Relaxed surfaces of ScCu2Si2 (I4/mmm)

Miller indices refer to the conventional cell with roughly a = 3.8 Å, c = 9.9 Å. A slab's termination, or an adsorbate's site, needn't be the most stable one. Unless it was free, the lattice is the bulk crystal's, which may come from another functional.

A (103) slab (12 Cu, 6 Sc and 12 Si atoms), relaxed in r2SCAN:
30
Lattice="3.8028 0 0 -1.9014 7.5915 0 0 0 28.7011" pbc="T T F"
Si 0 6.773 7.627
Cu 1.901 1.567 7.741
Sc 1.901 4.842 8.232
Si 0 2.687 8.283
Cu 0 0.225 8.617
Cu 0 6.401 9.99
Si 0 4.028 10.173
Sc 1.901 1.872 10.588
Si 1.901 7.293 10.949
Cu 1.901 4.947 11.226
Cu 0 3.527 12.464
Si 0 1.194 12.686
Sc 0 6.615 13.087
Si 1.901 4.425 13.5
Cu 1.901 2.088 13.718
Cu 0 0.684 14.983
Si 1.901 5.939 15.201
Sc 0 3.749 15.614
Si 1.901 1.579 16.015
Cu 0 6.837 16.237
Cu 1.901 5.417 17.475
Si 1.901 3.071 17.752
Sc 0 0.901 18.113
Si 0 6.336 18.528
Cu 0 3.963 18.711
Cu 1.901 2.547 20.084
Si 1.901 0.086 20.418
Sc 1.901 5.522 20.469
Cu 0 1.205 20.96
Si 0 3.591 21.074

A (112) slab (12 Cu, 6 Sc and 12 Si atoms), relaxed in r2SCAN:
30
Lattice="5.378 0 0 0 5.6854 0 0 0 27.8224" pbc="T T F"
Si 0 3.425 7.32
Cu 1.315 1.685 8.051
Cu 4.063 1.685 8.051
Sc 2.689 4.382 8.133
Si 0 5.453 8.342
Si 2.689 2.148 9.828
Cu 1.318 0.303 10.308
Cu 4.06 0.303 10.308
Sc 0 3.229 10.415
Si 2.689 4.17 10.91
Si 0 0.879 12.154
Sc 2.689 1.866 12.732
Cu 1.339 4.735 12.742
Cu 4.039 4.735 12.742
Si 0 2.875 13.254
Si 2.689 5.278 14.568
Sc 0 0.602 15.09
Cu 1.35 3.418 15.081
Cu 4.028 3.418 15.081
Si 2.689 1.589 15.669
Si 0 3.983 16.912
Sc 2.689 4.924 17.407
Cu 1.371 2.165 17.515
Cu 4.007 2.165 17.515
Si 0 0.32 17.995
Si 2.689 2.701 19.481
Sc 0 3.772 19.69
Cu 1.374 0.783 19.772
Cu 4.004 0.783 19.772
Si 2.689 4.729 20.503

A (102) slab (28 Cu, 14 Sc and 28 Si atoms), relaxed in r2SCAN:
70
Lattice="7.6056 0 0 0 12.5784 0 0 0 25.5011" pbc="T T F"
Cu 5.707 1.843 7.792
Cu 1.903 1.913 7.834
Sc 1.906 4.941 7.807
Si 3.841 3.104 8.095
Si 7.573 3.103 8.101
Si 1.909 12.136 8.118
Si 5.699 12.081 8.119
Cu 3.814 0.745 8.904
Cu 7.597 0.733 8.886
Sc 0.001 10.362 9.09
Sc 3.803 10.357 9.091
Cu 0.003 7.13 9.212
Cu 3.805 7.128 9.202
Si 3.877 4.846 9.607
Si 7.536 4.844 9.609
Si 1.905 8.283 9.563
Si 5.706 8.293 9.63
Sc 1.91 2.839 10.548
Sc 5.7 2.811 10.482
Cu 1.901 5.96 10.455
Cu 5.709 6.024 10.485
Cu 1.908 12.276 10.509
Cu 5.7 12.287 10.502
Si 1.905 9.997 11.15
Si 5.702 10.015 11.171
Si 0.005 0.774 11.267
Si 3.801 0.787 11.29
Cu 3.822 4.839 11.969
Cu 7.588 4.84 11.979
Sc 3.805 7.981 12.032
Sc 7.604 7.993 12.032
Cu 0.004 11.108 11.999
Cu 3.799 11.117 12.011
Si 3.804 2.597 12.699
Si 7.604 2.584 12.658
Si 1.9 5.923 12.802
Si 5.705 5.937 12.843
Sc 1.899 0.539 13.469
Sc 5.705 0.528 13.47
Cu 1.883 3.681 13.532
Cu 5.722 3.68 13.522
Cu 1.905 9.981 13.49
Cu 5.7 9.99 13.502
Si 1.903 7.734 14.211
Si 5.7 7.746 14.234
Si 0.002 11.084 14.33
Si 3.799 11.101 14.351
Cu 7.601 2.496 15.016
Cu 3.804 2.56 15.046
Sc 0.004 5.71 15.019
Sc 3.794 5.681 14.953
Cu 0.004 8.812 14.999
Cu 3.796 8.822 14.992
Si 3.8 0.238 15.939
Si 7.604 0.228 15.871
Si 1.827 3.674 15.894
Si 5.774 3.677 15.892
Cu 1.9 1.392 16.299
Cu 5.701 1.39 16.289
Sc 1.901 10.742 16.41
Sc 5.703 10.736 16.411
Cu 1.89 7.775 16.597
Cu 5.713 7.787 16.615
Si 1.863 5.416 17.406
Si 5.736 5.418 17.4
Si 0.005 9.017 17.382
Si 3.795 8.963 17.383
Sc 3.798 3.579 17.694
Cu 3.801 6.608 17.667
Cu 7.603 6.678 17.709

A (114) slab (24 Cu, 12 Sc and 24 Si atoms), relaxed in r2SCAN:
60
Lattice="7.826 0 0 -3.6957 10.1011 0 0 0 25.8965" pbc="T T F"
Sc 0.133 0.046 7.794
Si -0.224 2.67 8.216
Si -2.128 7.917 8.2
Si 3.479 4.089 8.309
Si 1.675 9.248 8.265
Cu 2.1 2.202 8.406
Cu -0.642 9.775 8.406
Cu 1.243 4.521 8.532
Cu 0.202 7.474 8.536
Sc 5.122 1.869 9.339
Sc 3.268 6.926 9.295
Si 4.879 4.65 10.006
Cu -0.685 4.004 10.139
Cu -1.634 6.607 10.127
Si 0.626 5.957 10.2
Si 2.97 9.676 10.153
Si 2.48 0.907 10.258
Cu 0.228 1.497 10.287
Cu -2.551 9.096 10.276
Sc 0.435 8.769 11.142
Sc 2.307 3.686 11.172
Si 2.085 6.485 11.894
Si 3.948 1.454 11.957
Cu 5.282 3.391 11.987
Cu 4.359 5.866 11.991
Cu 6.202 0.832 12.07
Si -0.295 2.766 12.118
Si -2.138 7.794 12.116
Cu 3.42 8.409 12.07
Sc -0.483 5.554 12.916
Sc 1.352 0.491 12.981
Si 1.164 3.279 13.779
Cu 2.493 5.212 13.827
Cu 1.579 7.736 13.826
Si -0.689 8.352 13.781
Cu 4.336 0.179 13.905
Cu 3.413 2.653 13.909
Si 4.747 4.59 13.939
Si 2.914 9.661 14.003
Sc 6.388 2.358 14.725
Sc 4.564 7.377 14.754
Cu 0.641 4.547 15.609
Si -1.611 5.137 15.639
Cu -0.275 7.05 15.62
Si 0.243 0.087 15.696
Si 2.029 6.47 15.743
Cu 1.554 2.04 15.758
Cu -1.193 9.538 15.769
Si 3.816 1.395 15.89
Sc 3.573 4.176 16.557
Sc 1.731 9.22 16.601
Cu -0.374 1.523 17.364
Cu -3.029 8.672 17.36
Cu -1.231 3.843 17.491
Cu -2.185 6.371 17.49
Si 5.216 1.955 17.587
Si 3.324 6.897 17.632
Si 1.093 3.375 17.68
Si -0.699 8.229 17.697
Sc 0.736 5.999 18.102
